Relaxed crystal structures

MnF2 (R-3m), relaxed in r2SCAN+U:
{"group": "R-3m", "cell": {"a": 7.964, "c": 7.024}, "sites": [["Mn", "9d", 0.5, 0, 0.5], ["F", "18h", 0.132, 0.868, 0.1377]]}

MnInF3 (P213), relaxed in r2SCAN+U:
{"group": "P2_13", "cell": {"a": 6.861}, "sites": [["Mn", "4a", 0.1136, 0.1136, 0.1136], ["In", "4a", 0.3915, 0.3915, 0.3915], ["F", "12b", 0.8006, 0.4528, 0.6378]]}

MnF3 (P212121), relaxed in r2SCAN+U:
{"group": "P2_12_12_1", "cell": {"a": 5.896, "b": 6.254, "c": 5.432}, "sites": [["Mn", "4a", 0.0734, 0.0875, 0.1042], ["F", "4a", 0.3364, 0.0016, 0.2769], ["F", "4a", 0.2943, 0.355, 0.0211], ["F", "4a", 0.0021, 0.2576, 0.3679]]}

MnF3 (I41/a), relaxed in r2SCAN+U:
{"group": "I4_1/a", "origin": 2, "cell": {"a": 7.278, "c": 10.589}, "sites": [["Mn", "8c", 0, 0, 0], ["F", "8e", 0, 0.25, 0.307], ["F", "16f", 0.1794, 0.0555, 0.1146]]}

Mn2InF5 (P21), relaxed in r2SCAN+U:
{"group": "P2_1", "cell": {"a": 5.788, "b": 7.27, "c": 5.903, "beta": 114.83}, "sites": [["Mn", "2a", 0.0513, 0, 0.0501], ["Mn", "2a", 0.3686, 0.7465, 0.6227], ["In", "2a", 0.328, 0.2554, 0.7263], ["F", "2a", 0.1368, 0.6879, 0.2511], ["F", "2a", 0.1547, 0.5563, 0.7363], ["F", "2a", 0.2472, 0.2969, 0.1384], ["F", "2a", 0.2834, 0.9044, 0.8793], ["F", "2a", 0.4045, 0.9911, 0.3933]]}

MnF2 (P-6m2), relaxed in r2SCAN+U:
{"group": "P-6m2", "cell": {"a": 3.672, "c": 3.966}, "sites": [["Mn", "1a", 0, 0, 0], ["F", "1b", 0, 0, 0.5], ["F", "1c", "1/3", "2/3", 0]]}

Mn3InF9 (Cm), relaxed in r2SCAN+U:
{"group": "Cm", "cell": {"a": 6.411, "b": 10.834, "c": 6.722, "beta": 108.9}, "sites": [["Mn", "2a", 0.6667, 0, 0], ["Mn", "4b", 0.1713, 0.1618, -0.0178], ["In", "2a", 0.1794, 0, 0.4858], ["F", "2a", 0.9718, 0, 0.9505], ["F", "4b", 0.015, 0.3259, 0.0092], ["F", "2a", 0.8476, 0, 0.3034], ["F", "4b", 0.2515, 0.1302, 0.2901], ["F", "2a", 0.5012, 0, 0.6924], ["F", "4b", 0.1202, 0.1385, 0.6764]]}

Mn3In3F11 (P1), relaxed in r2SCAN+U:
{"group": "P1", "cell": {"a": 6.268, "b": 6.98, "c": 6.988, "alpha": 67.84, "beta": 101.92, "gamma": 116.12}, "sites": [["Mn", "1a", 0.36, 0, 0], ["Mn", "1a", -0.0062, 0.3706, -0.0193], ["Mn", "1a", 0.6759, 0.7182, -0.0046], ["In", "1a", 0.6937, 0.2147, 0.48], ["In", "1a", 0.0182, 0.8603, 0.436], ["In", "1a", 0.3897, 0.5077, 0.5926], ["F", "1a", 0.7161, 0.4779, 0.9128], ["F", "1a", 0.3101, 0.681, -0.0439], ["F", "1a", 0.7151, 1.0253, 0.0422], ["F", "1a", 0.0274, 0.7932, 0.1226], ["F", "1a", 0.2285, 0.2534, 0.9299], ["F", "1a", 0.9706, 0.2949, 0.303], ["F", "1a", 0.6042, 0.4863, 0.3003], ["F", "1a", 0.4363, 1.0254, 0.3088], ["F", "1a", 0.4246, 0.1461, 0.6716], ["F", "1a", 0.7492, 0.9377, 0.6892], ["F", "1a", 0.935, 0.4221, 0.6463]]}

MnF2 (P63mc), relaxed in r2SCAN+U:
{"group": "P6_3mc", "cell": {"a": 3.382, "c": 7.58}, "sites": [["Mn", "2b", "1/3", "2/3", 0], ["F", "2b", "1/3", "2/3", 0.3751], ["F", "2a", 0, 0, 0.1128]]}

MnInF5 (Pbam), relaxed in r2SCAN+U:
{"group": "Pbam", "cell": {"a": 6.62, "b": 7.72, "c": 8.181}, "sites": [["Mn", "4g", 0.2224, 0.3808, 0], ["In", "4h", 0.2211, 0.3753, 0.5], ["F", "2a", 0, 0, 0], ["F", "2b", 0, 0, 0.5], ["F", "4g", 0.1041, 0.6457, 0], ["F", "4h", 0.1094, 0.6396, 0.5], ["F", "8i", 0.1975, 0.3507, 0.2608]]}

MnInF3 (P213), relaxed in r2SCANh:
{"group": "P2_13", "cell": {"a": 6.841}, "sites": [["Mn", "4a", 0.1138, 0.1138, 0.1138], ["In", "4a", 0.3913, 0.3913, 0.3913], ["F", "12b", 0.7998, 0.4527, 0.6369]]}
